Relaxed structures from a DFT study of an O vacancy holding one H in amorphous In-Ga-Zn oxide (In:Ga:Zn = 1:1:2)

They can include metastable forms and reference structures, such as a clean host or a free molecule. Learned potentials proposed many of the starting structures, and made any amorphous part.

A periodic cell (Ga18HIn18O89Zn36, charge +1), relaxed in HSE06:
162
Lattice="12.8108 0 0 0 12.8108 0 0 0 12.8108" pbc="T T T"
O 10.632 0.209 0.024
Ga 1.46 0.142 0.142
Zn 0.224 4.35 0.213
O 6.768 5.155 0.197
O 11.858 5.911 0.378
Ga 3.178 3.235 0.5
Zn 7.275 7.061 0.463
O 3.873 9.101 0.5
O 2.452 1.592 0.59
O 8.673 10.367 0.616
O 2.021 4.647 0.717
Zn 1.954 8.576 0.735
Ga 9.139 12.146 0.737
In 4.344 11.31 0.751
O 5.08 0.476 0.922
O 12.106 2.735 0.996
Ga 6.799 0.848 1.113
O 4.409 5.941 1.299
Ga 11.466 9.89 1.453
O 7.181 2.621 1.608
Ga 10.588 3.647 1.591
O 0.581 12.574 1.703
In 5.816 4.347 1.868
In 11.592 0.71 2.045
Ga 2.715 5.799 2
Zn 4.979 8.549 2.043
O 4.198 3.094 2.091
O 6.939 7.982 2.068
O 10.781 8.299 2.106
O 0.45 9.612 2.12
Zn 7.514 9.945 2.117
Zn 3.603 1.065 2.2
Zn 11.465 6.457 2.203
O 1.878 7.404 2.218
O 10.699 11.453 2.175
O 8.071 12.805 2.179
O 10.02 2.07 2.299
O 5.676 10.485 2.273
O 3.348 11.894 2.528
O 10.421 4.942 2.834
In 1.474 11.228 3.037
In 8.353 1.893 3.322
O 6.689 5.088 3.472
Ga 0.708 8.258 3.533
O 2.507 4.903 3.595
Zn 9.592 8.33 3.559
Zn 4.979 11.508 3.676
O 12.736 6.472 3.838
Zn 9.677 11.497 3.781
O 4.856 8.039 3.913
O 8.509 9.968 3.903
Zn 3.61 3.38 3.99
In 6.742 7.09 4.046
O 11.863 0.718 4.121
O 2.918 1.577 4.075
O 5.899 0.544 4.236
O 8.775 6.836 4.374
O 2.075 9.333 4.356
Zn 9.372 4.995 4.459
O 0.224 3.434 4.628
Ga 0.989 5.108 4.562
O 8.867 0.297 4.734
In 0.924 1.328 4.755
O 12.139 8.689 4.821
O 1.376 12.071 4.872
O 8.303 3.266 4.981
Ga 3.466 8.297 5.044
Zn 6.61 4.236 5.199
Zn 4.159 0.734 5.328
Ga 7.2 0.399 5.417
O 4.774 3.713 5.509
O 4.295 11.553 5.47
Zn 10.754 0.304 5.648
O 2.845 6.702 5.608
H 9.692 8.491 5.676
O 10.464 11.087 5.673
In 11.684 6.849 5.853
Ga 8.717 9.707 5.877
Zn 4.393 5.636 5.99
O 6.283 6.138 5.973
O 6.928 9.229 6.111
Ga 11.725 9.835 6.211
In 2.34 10.861 6.205
O 10.473 5.176 6.295
O 0.474 5.516 6.391
In 12.159 3.413 6.493
Zn 5.44 10.366 6.565
O 3.729 9.278 6.663
O 0.779 1.694 6.775
O 10.573 1.838 6.827
Zn 8.752 2.535 6.849
O 7.31 1.144 7.001
O 0.403 10.457 7.056
O 4.094 1.285 7.163
Zn 6.84 7.564 7.161
Zn 2.013 6.283 7.344
O 11.304 8.316 7.335
Zn 4.214 3.223 7.416
O 3.585 5.019 7.74
O 9.04 10.027 7.766
Zn 2.217 1.12 7.901
Zn 9.401 5.449 7.959
O 5.751 11.342 8.223
O 2.353 11.855 8.244
O 8.351 3.828 8.297
O 8.532 7.166 8.348
In 5.814 0.743 8.417
O 12.074 3.366 8.51
Ga 9.884 8.519 8.51
Zn 3.859 8.617 8.52
Zn 11.407 1.482 8.611
Ga 0.549 11.382 8.622
O 2.231 7.61 8.687
O 5.556 7.64 8.651
O 5.472 2.821 8.954
Zn 4.539 5.956 9.09
In 7.81 10.981 9.104
O 12.116 12.613 9.079
Zn 4.022 11.524 9.386
O 2.472 2.176 9.491
Ga 6.901 3.78 9.533
O 7.416 0.088 9.679
In 12.346 4.837 9.8
O 10.263 5.205 10.005
Zn 9.545 3.404 10.106
O 6.24 5.409 10.078
In 7.178 7.358 10.13
O 4.69 0.349 10.237
O 10.552 8.519 10.201
O 3.763 9.717 10.212
O 0.342 10.472 10.22
O 0.155 6.631 10.337
O 7.658 9.351 10.313
O 10.42 1.736 10.373
Ga 1.913 7.131 10.435
Zn 4.127 2.261 10.467
Zn 1.023 2.028 10.569
O 9.595 11.445 10.626
O 3.427 6.186 10.723
Zn 8.911 0.602 10.817
O 7.801 2.943 10.88
Zn 12.347 8.677 10.92
Zn 2.043 10.254 11.143
In 11.604 11.841 11.091
O 12.801 3.481 11.281
Zn 6.211 12.491 11.295
O 0.249 0.578 11.632
In 9.315 9.515 11.634
O 1.437 8.445 11.706
Ga 4.893 9.19 11.662
O 5.82 7.616 11.8
O 4.352 3.515 11.942
O 8.674 7.308 11.941
In 4.9 5.604 12.01
In 10.208 5.957 11.986
O 5.644 10.805 12.008
Zn 11.481 1.986 12.054
O 7.751 0.293 12.421
O 11.443 9.954 12.412
O 2.497 11.528 12.48
Zn 7.866 3.552 12.686
O 9.722 4.064 12.797
